Relaxed surfaces of SrMnO3 (Pm-3m)

Miller indices refer to the conventional cell with roughly a = 3.9 Å. A slab's termination, or an adsorbate's site, needn't be the most stable one. Unless it was free, the lattice is the bulk crystal's, which may come from another functional.

A (100) slab with Cl added as an adsorbate (1 Cl, 4 Mn, 12 O and 4 Sr atoms, net moment 0.5 μB), relaxed in RPBE with the first 12 atoms held:
21
Lattice="5.4612 0 0 0 5.4612 0 0 0 23.1233" pbc="T T F"
O 0 2.731 6.375
Sr 0 0 6.634
Mn 0 2.731 8.122
O 1.357 1.299 8.268
O 4.105 1.299 8.268
O 1.357 4.162 8.268
O 4.105 4.162 8.268
Mn 2.731 0 8.529
Sr 0 0 10.312
O 2.731 0 10.312
O 0 2.731 10.312
Sr 2.731 2.731 10.312
Mn 0 2.73 12.143
O 1.409 1.413 12.23
O 4.052 1.413 12.229
O 1.409 4.049 12.23
O 4.052 4.049 12.23
Mn 2.731 5.461 12.468
O 2.731 0 14.137
Sr 2.731 2.73 14.126
Cl 0.001 2.731 14.959

A (100) slab (4 Mn, 12 O and 4 Sr atoms), relaxed in RPBE with the first 12 atoms held:
20
Lattice="5.4612 0 0 0 5.4612 0 0 0 23.1233" pbc="T T F"
O 0 2.731 6.375
Sr 0 0 6.634
Mn 0 2.731 8.122
O 1.357 1.299 8.268
O 4.105 1.299 8.268
O 1.357 4.162 8.268
O 4.105 4.162 8.268
Mn 2.731 0 8.529
Sr 0 0 10.312
O 2.731 0 10.312
O 0 2.731 10.312
Sr 2.731 2.731 10.312
Mn 0 2.73 12.094
O 1.375 1.434 12.354
O 4.086 1.434 12.354
O 1.375 4.028 12.354
O 4.086 4.028 12.354
Mn 2.731 5.461 12.502
Sr 2.731 2.73 13.988
O 2.731 0 14.248
